Relaxed structures from a DFT study of Pd on Al's site paired with one Al vacancy in Pd2Al3 (P-3m1)

They can include metastable forms and reference structures, such as a clean host or a free molecule. Learned potentials proposed many of the starting structures, and made any amorphous part.

A periodic cell (Al79Pd55), relaxed in r2SCAN:
134
Lattice="12.6537 0 0 -6.3269 10.9584 0 0 0 15.4867" pbc="T T T"
Al 4.214 0.003 0.008
Al 8.442 0.003 0.029
Al 6.329 3.646 0.02
Al -4.21 7.308 0.02
Al 0.001 7.3 0.029
Al 4.214 7.309 0.027
Pd 0.004 2.433 0.597
Pd 4.205 2.433 0.814
Pd 8.453 2.434 0.823
Pd -2.098 6.075 0.823
Pd 2.103 6.075 0.811
Pd 6.328 6.088 0.815
Pd -0.001 9.742 0.815
Pd -4.222 9.754 0.814
Pd 4.227 9.753 0.811
Al 6.321 1.214 1.83
Al 4.208 4.855 1.83
Al 8.452 4.862 1.84
Al -2.108 8.531 1.83
Al 2.101 8.529 1.826
Al 6.335 8.54 1.83
Al 1.975 1.296 1.895
Al 10.7 1.308 1.887
Al -0.001 4.692 1.887
Pd 0.048 2.408 3.29
Al 4.24 2.406 3.336
Al 8.393 2.397 3.342
Al -2.097 6.145 3.342
Al 2.096 6.101 3.323
Al 6.328 6.088 3.332
Al -4.181 9.737 3.336
Al 4.2 9.747 3.324
Al -0.03 9.759 3.354
Pd 6.294 1.207 4.348
Pd 4.202 4.876 4.342
Pd 2.118 8.519 4.34
Pd 6.315 8.536 4.342
Pd -2.116 8.559 4.348
Pd 2.322 1.095 4.41
Pd 10.442 1.16 4.399
Pd 8.449 4.864 4.352
Pd -0.001 4.99 4.399
Al 0.039 0.098 4.96
Al -2.039 3.614 4.96
Al 2.044 3.571 4.959
Al 6.32 3.644 5.165
Al -4.213 7.317 5.165
Al -0.014 7.345 5.197
Al 4.219 7.306 5.181
Al 2.069 10.953 5.197
Pd -0.007 2.44 6.036
Pd 4.221 2.457 5.995
Pd 8.445 2.461 5.99
Pd -2.126 6.069 5.99
Pd 2.124 6.08 5.98
Pd 6.327 6.089 5.964
Pd -4.234 9.729 5.995
Pd -0.01 9.747 5.987
Pd 4.233 9.733 5.98
Al 2.133 1.205 6.982
Al 6.29 1.215 6.972
Al 10.559 1.222 7.001
Al 4.205 4.839 6.979
Al 0.004 4.857 7.001
Al 8.443 4.867 6.993
Al 2.094 8.533 6.979
Al -2.125 8.558 6.972
Al 6.348 8.551 6.979
Al 0.015 2.427 8.503
Al 4.216 2.429 8.494
Al 8.425 2.426 8.496
Al -2.105 6.103 8.496
Al 2.11 6.091 8.49
Al 6.321 6.092 8.485
Al -4.213 9.747 8.494
Al -0.009 9.747 8.491
Al 4.217 9.74 8.49
Pd 2.119 1.213 9.519
Pd 6.323 1.215 9.514
Pd 10.54 1.214 9.52
Pd 0.001 4.877 9.52
Pd 4.217 4.872 9.511
Pd 8.435 4.872 9.515
Pd -2.108 8.529 9.513
Pd 2.107 8.525 9.508
Pd 6.325 8.524 9.511
Al 0.002 0 10.323
Al 4.218 0 10.339
Al 8.434 0.001 10.319
Al -2.108 3.653 10.31
Al 2.11 3.652 10.323
Al 6.327 3.654 10.315
Al -4.218 7.306 10.315
Al -0.001 7.308 10.319
Al 4.218 7.306 10.318
Pd 0.001 2.435 11.123
Pd 4.224 2.439 11.134
Pd 8.431 2.439 11.138
Pd -2.114 6.091 11.138
Pd 2.114 6.093 11.135
Pd 6.326 6.089 11.135
Pd -4.218 9.734 11.134
Pd 0.001 9.741 11.139
Pd 4.216 9.735 11.135
Al 2.121 1.211 12.148
Al 10.536 1.214 12.147
Al -0.001 4.881 12.147
Al 6.328 1.217 12.155
Al 4.217 4.867 12.151
Al 8.438 4.87 12.154
Al -2.108 8.524 12.155
Al 2.106 8.525 12.153
Al 6.33 8.526 12.151
Al 0.005 2.433 13.606
Al 4.225 2.429 13.658
Al 8.429 2.429 13.662
Al -2.107 6.098 13.662
Al 2.108 6.095 13.658
Al 6.329 6.087 13.657
Al -4.209 9.738 13.658
Al 0.001 9.741 13.664
Al 4.211 9.739 13.658
Pd 2.141 1.199 14.657
Pd 6.33 1.219 14.684
Pd 10.516 1.202 14.657
Pd -0.001 4.904 14.657
Pd 4.228 4.876 14.668
Pd 8.431 4.873 14.674
Pd -2.108 8.521 14.683
Pd 2.111 8.523 14.679
Pd 6.328 8.513 14.668
Al 2.118 3.655 15.453
Al 10.541 3.656 15.455
Al 6.33 10.95 15.453

A periodic cell (Al79Pd55), relaxed in r2SCAN:
134
Lattice="12.6537 0 0 -6.3269 10.9584 0 0 0 15.4867" pbc="T T T"
Al 4.223 0.012 0.001
Al 10.536 3.644 0.001
Al 0.015 7.3 0.001
Al 2.105 10.954 0.03
Al 6.317 10.951 0.001
Al 6.283 3.684 0.151
Al 4.225 7.249 0.152
Pd -0.014 2.425 0.801
Pd 4.186 2.411 0.815
Pd 8.424 2.434 0.808
Pd -2.107 6.094 0.809
Pd 2.075 6.069 0.816
Pd 6.404 6.13 0.784
Pd -4.209 9.736 0.809
Pd -0.002 9.737 0.807
Pd 4.214 9.728 0.808
Al 2.124 1.127 1.82
Al 6.296 1.212 1.831
Al 10.531 1.207 1.822
Al -0.069 4.924 1.82
Al 8.451 4.884 1.836
Al -2.108 8.521 1.838
Al 2.091 8.495 1.831
Al 6.348 8.525 1.837
Pd 4.359 4.948 2.171
Pd 2.006 3.592 2.544
Al 8.423 2.442 3.327
Al 6.266 6.05 3.338
Al 0.02 9.75 3.333
Al 4.219 9.722 3.327
Al -0.07 2.392 3.368
Al 4.269 2.641 3.373
Al 2.315 6.026 3.372
Al -2.09 6.067 3.352
Al -4.224 9.765 3.352
Pd 6.321 1.249 4.342
Pd 10.529 1.206 4.343
Pd 2.118 1.258 4.34
Pd 0.04 4.854 4.341
Pd 2.135 8.498 4.342
Pd 8.415 4.868 4.355
Pd -2.104 8.524 4.354
Pd 6.317 8.503 4.355
Al 4.207 0.019 5.116
Al -4.207 7.309 5.123
Al 0.013 7.283 5.115
Al 2.099 10.95 5.149
Al 0.016 0.005 5.156
Al -2.095 3.661 5.155
Al 6.257 3.704 5.208
Al 4.229 7.215 5.206
Pd 0.005 2.435 5.987
Pd 4.219 2.438 5.98
Pd 8.435 2.434 5.968
Pd -2.103 6.089 5.975
Pd 2.115 6.084 5.981
Pd 6.356 6.102 5.982
Pd -4.211 9.742 5.975
Pd 0.004 9.741 5.967
Pd 4.218 9.737 5.968
Al 4.224 4.872 6.93
Al 6.308 1.23 6.979
Al 10.568 1.229 6.977
Al 2.113 1.269 6.97
Al 0.048 4.845 6.969
Al 8.449 4.869 6.993
Al -2.103 8.524 6.986
Al 2.113 8.497 6.979
Al 6.334 8.532 6.993
Al 0.012 2.44 8.497
Al 8.433 2.432 8.487
Al 4.202 2.467 8.491
Al -2.083 6.077 8.492
Al 2.131 6.055 8.491
Al 6.313 6.078 8.498
Al 0.007 9.743 8.492
Al 4.216 9.737 8.487
Al -4.212 9.766 8.492
Pd 2.113 1.223 9.512
Pd 6.322 1.221 9.505
Pd 10.546 1.216 9.505
Pd 0.009 4.868 9.512
Pd 4.222 4.871 9.513
Pd 8.441 4.867 9.511
Pd -2.101 8.525 9.504
Pd 2.111 8.514 9.505
Pd 6.329 8.526 9.511
Al 0.002 0.001 10.32
Al 4.22 0.004 10.321
Al -2.105 3.651 10.32
Al 2.115 3.654 10.338
Al 6.327 3.656 10.315
Al -4.215 7.305 10.306
Al 0.006 7.302 10.321
Al 4.223 7.3 10.315
Al 2.109 10.956 10.313
Pd -0.003 2.431 11.134
Pd 4.224 2.436 11.139
Pd 8.435 2.43 11.135
Pd -2.109 6.091 11.129
Pd 2.115 6.089 11.139
Pd 6.336 6.091 11.142
Pd -4.213 9.736 11.129
Pd 0.007 9.742 11.139
Pd 4.215 9.739 11.135
Al 2.116 1.218 12.144
Al 0.006 4.873 12.144
Al -2.105 8.523 12.147
Al 6.319 1.222 12.156
Al 10.543 1.214 12.152
Al 4.222 4.87 12.155
Al 8.434 4.872 12.152
Al 2.111 8.511 12.156
Al 6.33 8.517 12.152
Al -0.001 2.433 13.65
Al 4.222 2.45 13.665
Al 8.424 2.445 13.66
Al -2.113 6.085 13.652
Al 2.126 6.081 13.665
Al 6.313 6.078 13.666
Al -4.22 9.735 13.652
Al 0.006 9.742 13.666
Al 4.223 9.721 13.66
Pd 2.096 1.202 14.658
Pd 6.326 1.234 14.68
Pd 10.539 1.211 14.671
Pd -0.018 4.863 14.658
Pd 4.221 4.87 14.665
Pd 8.441 4.862 14.671
Pd -2.105 8.523 14.673
Pd 2.125 8.511 14.68
Pd 6.325 8.528 14.671
Al 2.114 3.654 15.42
Al -4.207 7.309 15.467

A periodic cell (Al79Pd55), relaxed in r2SCAN:
134
Lattice="12.6537 0 0 -6.3269 10.9584 0 0 0 15.4867" pbc="T T T"
Al 4.225 0.021 0.01
Al 8.432 0.003 0.025
Al 10.535 3.645 0.005
Al 6.319 10.953 0.016
Al 6.288 3.686 0.124
Al 4.226 7.258 0.144
Pd -0.003 2.434 0.8
Pd 4.189 2.428 0.826
Pd 8.421 2.437 0.812
Pd -2.107 6.095 0.81
Pd 2.066 6.077 0.8
Pd 6.401 6.129 0.78
Pd -4.206 9.738 0.803
Pd -0.001 9.745 0.814
Pd 4.211 9.733 0.805
Al 2.145 1.125 1.816
Al 6.294 1.224 1.846
Al 10.513 1.214 1.823
Al -0.067 4.932 1.815
Al 8.439 4.879 1.84
Al -2.101 8.522 1.837
Al 2.086 8.507 1.832
Al 6.343 8.512 1.831
Pd 4.34 4.981 2.142
Pd 2.018 3.581 2.581
Al -0.092 2.374 3.349
Al -2.125 6.068 3.35
Al 2.307 6.076 3.347
Al -4.231 9.741 3.339
Al 4.224 9.724 3.324
Al 0.017 9.77 3.345
Al 8.382 2.466 3.352
Al 4.425 2.758 3.407
Al 6.264 5.988 3.357
Pd 2.095 1.234 4.347
Pd 10.542 1.203 4.343
Pd 0.037 4.854 4.349
Pd 8.43 4.873 4.349
Pd 2.145 8.495 4.347
Pd 6.32 8.514 4.346
Pd 6.316 1.244 4.351
Pd -2.11 8.522 4.352
Al 4.227 0.018 5.114
Al 8.42 0.004 5.15
Al 0.009 7.301 5.113
Al 8.436 7.29 5.121
Al 2.217 3.694 5.234
Al 10.538 3.657 5.161
Al 4.244 7.207 5.19
Al -6.319 10.952 5.165
Pd 0.003 2.435 5.987
Pd 4.241 2.421 5.984
Pd 8.439 2.434 5.977
Pd -2.083 6.096 5.978
Pd 2.1 6.104 5.981
Pd 6.341 6.085 5.976
Pd -4.207 9.739 5.974
Pd 0.007 9.727 5.971
Pd 4.217 9.734 5.968
Al 4.234 4.86 6.913
Al 2.139 1.235 6.98
Al 10.519 1.226 6.979
Al 6.338 1.254 6.971
Al 8.403 4.838 6.965
Al 0.009 4.873 6.993
Al -2.091 8.524 6.988
Al 2.106 8.528 6.995
Al 6.323 8.502 6.975
Al 0.006 2.432 8.496
Al 8.431 2.438 8.493
Al 4.236 2.458 8.492
Al -2.116 6.075 8.491
Al 2.133 6.078 8.498
Al 6.311 6.055 8.482
Al -4.218 9.747 8.488
Al 4.222 9.737 8.487
Al 0.005 9.759 8.496
Pd 2.116 1.221 9.506
Pd 6.331 1.221 9.517
Pd 10.546 1.215 9.509
Pd 0.003 4.868 9.513
Pd 4.222 4.868 9.504
Pd 8.435 4.867 9.506
Pd -2.107 8.526 9.504
Pd 2.113 8.526 9.52
Pd 6.329 8.514 9.497
Al 4.223 0.004 10.322
Al 8.438 0.001 10.317
Al -2.108 3.651 10.32
Al 2.115 3.655 10.319
Al 6.327 3.654 10.336
Al 0.003 7.307 10.307
Al 4.22 7.3 10.314
Al 8.437 7.302 10.32
Al -6.323 10.954 10.318
Pd 0.001 2.43 11.132
Pd 4.22 2.436 11.138
Pd 8.439 2.432 11.141
Pd -2.107 6.092 11.128
Pd 2.109 6.09 11.14
Pd 6.329 6.09 11.131
Pd -4.216 9.738 11.124
Pd 0.004 9.742 11.146
Pd 4.223 9.74 11.136
Al 2.119 1.218 12.142
Al 0.003 4.874 12.143
Al 4.22 4.87 12.149
Al 8.433 4.872 12.15
Al -2.104 8.524 12.147
Al 6.33 8.516 12.146
Al 6.322 1.225 12.16
Al 10.543 1.215 12.153
Al 2.11 8.518 12.157
Al -0.003 2.432 13.649
Al -4.221 9.735 13.649
Al 4.228 2.454 13.667
Al 8.424 2.451 13.664
Al -2.118 6.089 13.652
Al 2.128 6.09 13.66
Al 6.318 6.082 13.659
Al 0 9.748 13.669
Al 4.228 9.724 13.66
Pd 2.102 1.207 14.656
Pd 6.328 1.235 14.686
Pd 10.54 1.214 14.674
Pd -0.019 4.868 14.653
Pd 4.224 4.878 14.658
Pd 8.443 4.867 14.672
Pd -2.107 8.527 14.672
Pd 2.121 8.524 14.677
Pd 6.326 8.529 14.667
Al 2.12 3.66 15.4
Al -4.209 7.311 15.473
Al 0.01 7.309 15.482

A periodic cell (Al79Pd55), relaxed in r2SCAN:
134
Lattice="12.6537 0 0 -6.3269 10.9584 0 0 0 15.4867" pbc="T T T"
Al 4.225 0.02 0.017
Al 8.428 0.001 0.036
Al 0.026 7.298 0.012
Al 6.319 10.954 0.007
Al 4.23 7.262 0.13
Al 6.287 3.686 0.158
Pd -0.012 2.428 0.795
Pd 4.187 2.429 0.799
Pd 8.434 2.436 0.806
Pd -2.1 6.093 0.812
Pd 2.106 6.055 0.833
Pd 6.401 6.137 0.773
Pd -4.205 9.739 0.804
Pd -0.001 9.737 0.82
Pd 4.212 9.733 0.809
Al 2.163 1.143 1.826
Al 10.52 1.217 1.821
Al -0.056 4.915 1.82
Al 8.454 4.871 1.828
Al -2.102 8.519 1.839
Al 2.089 8.499 1.84
Al 6.345 8.555 1.819
Al 6.261 1.25 1.875
Pd 4.46 4.869 2.296
Pd 2.023 3.602 2.561
Al -0.076 2.375 3.346
Al 8.4 2.439 3.337
Al 6.334 6.17 3.301
Al 4.216 9.732 3.329
Al -4.223 9.75 3.341
Al 0.017 9.776 3.345
Al -2.128 6.064 3.351
Al 2.368 6.056 3.357
Pd 2.079 1.233 4.344
Pd 10.538 1.207 4.344
Pd 8.364 4.838 4.348
Pd 6.344 1.267 4.372
Al 5.717 3.798 4.426
Pd 0.035 4.85 4.351
Pd -2.112 8.52 4.353
Pd 2.147 8.492 4.35
Pd 6.316 8.525 4.352
Al 4.226 0.031 5.093
Al 10.532 3.663 5.141
Al 0.006 7.298 5.11
Al 8.433 7.289 5.145
Al 0.013 0.007 5.161
Al 8.418 0.002 5.153
Al 2.263 3.693 5.161
Al 4.241 7.234 5.236
Pd 6.33 6.051 5.949
Pd -0.002 2.444 5.986
Pd 4.245 2.409 5.997
Pd 8.453 2.434 5.989
Pd -2.102 6.085 5.971
Pd 2.1 6.101 5.977
Pd -4.209 9.739 5.97
Pd 0.007 9.728 5.968
Pd 4.219 9.746 5.973
Al 4.239 4.839 6.898
Al 2.13 1.232 6.974
Al 6.341 1.228 6.982
Al 10.528 1.233 6.983
Al 8.415 4.845 6.973
Al 0.014 4.868 6.988
Al -2.097 8.526 6.983
Al 2.104 8.53 6.995
Al 6.333 8.506 6.976
Al 0.011 2.433 8.497
Al 4.223 2.446 8.495
Al 8.427 2.436 8.498
Al -2.11 6.077 8.49
Al 2.136 6.072 8.491
Al 6.309 6.061 8.473
Al -4.214 9.749 8.486
Al 0.003 9.75 8.498
Al 4.222 9.738 8.489
Pd 2.115 1.218 9.508
Pd 6.326 1.218 9.519
Pd 10.546 1.216 9.508
Pd 0.007 4.87 9.513
Pd 4.223 4.863 9.495
Pd 8.433 4.867 9.509
Pd -2.103 8.523 9.504
Pd 2.113 8.521 9.52
Pd 6.329 8.514 9.497
Al 4.223 0.002 10.329
Al 8.437 0 10.319
Al -2.108 3.652 10.322
Al 2.117 3.652 10.324
Al 6.324 3.651 10.332
Al -4.215 7.301 10.318
Al 0.006 7.304 10.318
Al 4.222 7.296 10.312
Al -6.324 10.954 10.316
Pd -0.001 2.43 11.133
Pd 4.221 2.435 11.146
Pd 8.436 2.431 11.142
Pd -2.106 6.091 11.131
Pd 2.114 6.087 11.142
Pd 6.329 6.086 11.132
Pd -4.215 9.735 11.124
Pd 4.22 9.738 11.135
Pd 0.006 9.741 11.151
Al 2.121 1.218 12.144
Al 0.009 4.872 12.145
Al 6.33 8.516 12.144
Al 6.315 1.224 12.172
Al 10.541 1.214 12.151
Al 4.22 4.864 12.156
Al 8.435 4.871 12.151
Al -2.103 8.524 12.15
Al 2.112 8.514 12.162
Al 0.002 2.43 13.649
Al -4.214 9.734 13.649
Al 8.42 2.444 13.666
Al 4.223 2.453 13.682
Al -2.111 6.087 13.655
Al 2.131 6.084 13.67
Al 6.318 6.077 13.658
Al 0.003 9.746 13.678
Al 4.226 9.726 13.66
Pd 2.096 1.199 14.657
Pd 6.321 1.237 14.706
Pd 10.54 1.207 14.665
Pd -0.008 4.868 14.659
Pd 4.228 4.881 14.682
Pd 8.443 4.864 14.668
Pd -2.1 8.524 14.677
Pd 2.128 8.51 14.686
Pd 6.326 8.532 14.661
Al 2.123 3.651 15.401
Al 10.538 3.645 15.484
Al -4.205 7.31 15.47

A periodic cell (Al79Pd55), relaxed in r2SCAN:
134
Lattice="12.6537 0 0 -6.3269 10.9584 0 0 0 15.4867" pbc="T T T"
Al 4.209 0.024 0.013
Al 6.309 10.944 0.008
Al 2.092 10.957 0.025
Al 6.27 3.683 0.16
Al 4.211 7.244 0.172
Pd -0.037 2.419 0.781
Pd 4.17 2.433 0.799
Pd 8.419 2.436 0.806
Pd -2.123 6.093 0.803
Pd 2.03 6.079 0.771
Pd 6.394 6.122 0.787
Pd -4.215 9.736 0.81
Pd -0.016 9.741 0.806
Pd 4.204 9.721 0.804
Al 2.143 1.136 1.826
Al 10.518 1.206 1.816
Al -0.104 4.901 1.797
Al 8.445 4.877 1.836
Al -2.112 8.516 1.836
Al 2.074 8.533 1.814
Al 6.348 8.518 1.838
Al 6.249 1.24 1.872
Pd 4.283 5.034 2.188
Pd 1.963 3.581 2.493
Al 8.406 2.425 3.326
Al 6.256 6.03 3.343
Al -2.092 6.064 3.348
Al 2.156 6.146 3.286
Al 4.226 9.717 3.322
Al 0.009 9.754 3.334
Al -0.078 2.367 3.354
Al -4.22 9.772 3.351
Pd 10.527 1.19 4.34
Pd 2.115 1.287 4.345
Pd 0.043 4.838 4.328
Pd 2.139 8.498 4.339
Pd 6.376 1.194 4.371
Al 3.492 4.069 4.393
Pd 8.413 4.856 4.352
Pd -2.095 8.516 4.352
Pd 6.322 8.497 4.353
Al 0.035 0.007 5.136
Al 4.223 0.028 5.101
Al -2.096 3.651 5.134
Al 6.264 3.661 5.145
Al -4.199 7.305 5.114
Al 4.238 7.187 5.161
Al 0.026 7.262 5.151
Al 2.105 10.937 5.168
Pd 2.158 6.013 5.928
Pd -0.015 2.424 5.992
Pd 4.264 2.395 6.022
Pd 8.454 2.426 5.978
Pd -2.101 6.075 5.97
Pd 6.38 6.097 5.989
Pd -4.204 9.744 5.963
Pd 0.015 9.703 5.975
Pd 4.229 9.721 5.963
Al 6.338 1.192 6.995
Al 10.569 1.213 6.977
Al 2.13 1.254 6.964
Al 0.046 4.835 6.96
Al 4.249 4.853 6.96
Al 8.453 4.852 6.991
Al -2.099 8.518 6.982
Al 2.123 8.466 6.969
Al 6.34 8.526 6.986
Al 0.017 2.429 8.494
Al 4.226 2.426 8.509
Al 8.437 2.422 8.495
Al 2.126 6.049 8.47
Al -2.083 6.07 8.487
Al 6.327 6.073 8.494
Al 0.013 9.725 8.494
Al 4.218 9.726 8.482
Al -4.208 9.759 8.485
Pd 2.113 1.215 9.511
Pd 6.335 1.204 9.524
Pd 10.548 1.205 9.502
Pd 0.011 4.861 9.504
Pd 4.224 4.857 9.509
Pd 8.44 4.858 9.512
Pd -2.105 8.516 9.502
Pd 2.115 8.502 9.5
Pd 6.33 8.516 9.506
Al 2.117 3.643 10.335
Al 6.328 3.643 10.323
Al 10.549 3.643 10.319
Al 0.005 7.295 10.314
Al 4.224 7.291 10.312
Al 8.439 7.298 10.311
Al -6.323 10.95 10.317
Al 2.114 10.944 10.315
Al -2.106 10.953 10.322
Pd -0.003 2.424 11.126
Pd 4.224 2.427 11.146
Pd 8.438 2.421 11.142
Pd -2.112 6.085 11.125
Pd 2.115 6.079 11.129
Pd 6.332 6.081 11.135
Pd -4.215 9.728 11.127
Pd 0.006 9.733 11.143
Pd 4.218 9.729 11.129
Al 2.117 1.211 12.144
Al 10.539 1.205 12.147
Al -0.001 4.865 12.133
Al -2.108 8.521 12.146
Al 2.107 8.51 12.147
Al 6.328 8.51 12.15
Al 6.313 1.218 12.171
Al 4.222 4.859 12.159
Al 8.43 4.863 12.151
Al -0.012 2.425 13.641
Al -2.127 6.085 13.646
Al 2.118 6.083 13.647
Al 8.413 2.439 13.665
Al 4.211 2.45 13.681
Al 6.306 6.075 13.664
Al -4.229 9.733 13.652
Al -0.006 9.745 13.669
Al 4.217 9.718 13.656
Pd -0.036 4.861 14.638
Pd 2.08 1.198 14.655
Pd 6.306 1.24 14.705
Pd 10.53 1.198 14.663
Pd 4.214 4.88 14.677
Pd 8.426 4.86 14.668
Pd -2.12 8.526 14.67
Pd 2.119 8.514 14.665
Pd 6.312 8.521 14.67
Al 2.105 3.655 15.382
Al 10.521 3.639 15.469
Al -0.009 7.309 15.467
Al 8.432 7.309 15.467

A periodic cell (Al79Pd55), relaxed in r2SCAN:
134
Lattice="12.6537 0 0 -6.3269 10.9584 0 0 0 15.4867" pbc="T T T"
Al 4.22 0.025 0.015
Al 0.022 7.293 0.012
Al 8.419 7.293 0.012
Al 2.109 10.95 0.029
Al 6.331 10.95 0.029
Al 4.22 7.267 0.086
Pd 0.001 2.427 0.795
Pd 8.44 2.427 0.795
Pd 4.22 2.455 0.827
Pd -2.106 6.09 0.8
Pd 2.095 6.067 0.841
Pd 6.346 6.067 0.841
Pd -4.211 9.732 0.808
Pd -0.003 9.733 0.809
Pd 4.22 9.733 0.809
Al 2.186 1.161 1.836
Al 6.253 1.161 1.836
Al 10.547 1.216 1.816
Al -0.063 4.884 1.805
Al 8.504 4.885 1.805
Al -2.107 8.518 1.836
Al 2.109 8.511 1.827
Al 6.331 8.511 1.827
Pd 2.076 3.656 2.573
Pd 6.365 3.656 2.573
Al -0.044 2.386 3.34
Al 8.484 2.386 3.34
Al -2.106 6.079 3.344
Al 2.092 6.136 3.346
Al 6.349 6.136 3.346
Al -4.237 9.748 3.338
Al 0.024 9.748 3.339
Al 4.22 9.743 3.331
Pd 2.094 1.251 4.344
Pd 6.346 1.251 4.344
Pd 10.547 1.21 4.353
Pd 0.025 4.854 4.351
Pd 8.416 4.855 4.351
Pd -2.107 8.526 4.355
Pd 2.143 8.502 4.352
Pd 6.298 8.501 4.352
Al 0.022 0.005 5.145
Al 4.22 0.03 5.051
Al 8.419 0.005 5.145
Al -2.107 3.661 5.147
Al -4.208 7.31 5.146
Al -0.005 7.31 5.146
Al 2.232 3.687 5.187
Al 6.209 3.687 5.187
Al 4.22 7.269 5.287
Pd -0.006 2.444 5.984
Pd 4.22 2.39 6.008
Pd 8.447 2.445 5.985
Pd -2.106 6.09 5.981
Pd 2.114 6.096 5.961
Pd 6.327 6.095 5.961
Pd -4.213 9.747 5.967
Pd -0.001 9.747 5.967
Pd 4.22 9.758 5.975
Al 4.22 4.846 6.911
Al 2.1 1.221 6.982
Al 6.34 1.221 6.982
Al 10.547 1.225 6.997
Al 0.014 4.864 6.989
Al 8.426 4.864 6.989
Al -2.107 8.535 6.981
Al 2.103 8.548 6.993
Al 6.338 8.548 6.993
Al 0.01 2.436 8.501
Al 8.43 2.436 8.501
Al 4.22 2.45 8.501
Al -2.107 6.085 8.493
Al 2.133 6.078 8.487
Al 6.307 6.078 8.487
Al 4.22 9.741 8.497
Al -4.214 9.751 8.495
Al 0 9.751 8.495
Pd 2.117 1.219 9.511
Pd 6.322 1.219 9.511
Pd 10.546 1.217 9.517
Pd 0.006 4.872 9.507
Pd 4.22 4.869 9.494
Pd 8.433 4.872 9.507
Pd -2.107 8.528 9.501
Pd 2.11 8.521 9.511
Pd 6.329 8.521 9.511
Al 0.004 0 10.319
Al 4.22 0.004 10.335
Al 8.435 0 10.319
Al -2.107 3.654 10.323
Al 2.116 3.654 10.324
Al 6.323 3.654 10.325
Al -4.218 7.306 10.327
Al 0.004 7.306 10.326
Al 4.22 7.3 10.314
Pd 0.002 2.433 11.136
Pd 4.22 2.439 11.147
Pd 8.437 2.432 11.136
Pd -2.107 6.092 11.124
Pd 2.113 6.089 11.137
Pd 6.326 6.089 11.138
Pd -4.217 9.741 11.139
Pd 0.003 9.741 11.139
Pd 4.22 9.739 11.142
Al 10.546 1.214 12.149
Al 0.009 4.872 12.142
Al 8.431 4.872 12.142
Al 2.125 1.223 12.154
Al 6.314 1.223 12.154
Al 4.22 4.866 12.151
Al -2.107 8.524 12.15
Al 2.11 8.514 12.155
Al 6.33 8.514 12.155
Al -2.107 6.095 13.645
Al 0.008 2.432 13.652
Al 4.22 2.449 13.684
Al 8.432 2.432 13.652
Al 2.117 6.083 13.667
Al 6.323 6.083 13.668
Al -4.21 9.728 13.663
Al -0.004 9.728 13.663
Al 4.22 9.719 13.663
Pd 2.11 1.21 14.677
Pd 6.329 1.21 14.677
Pd 10.547 1.195 14.655
Pd -0.011 4.866 14.655
Pd 4.22 4.89 14.664
Pd 8.452 4.866 14.655
Pd -2.107 8.517 14.681
Pd 2.119 8.509 14.681
Pd 6.322 8.509 14.681
Al 2.133 3.661 15.42
Al 6.307 3.661 15.421
Al 10.547 3.634 15.477
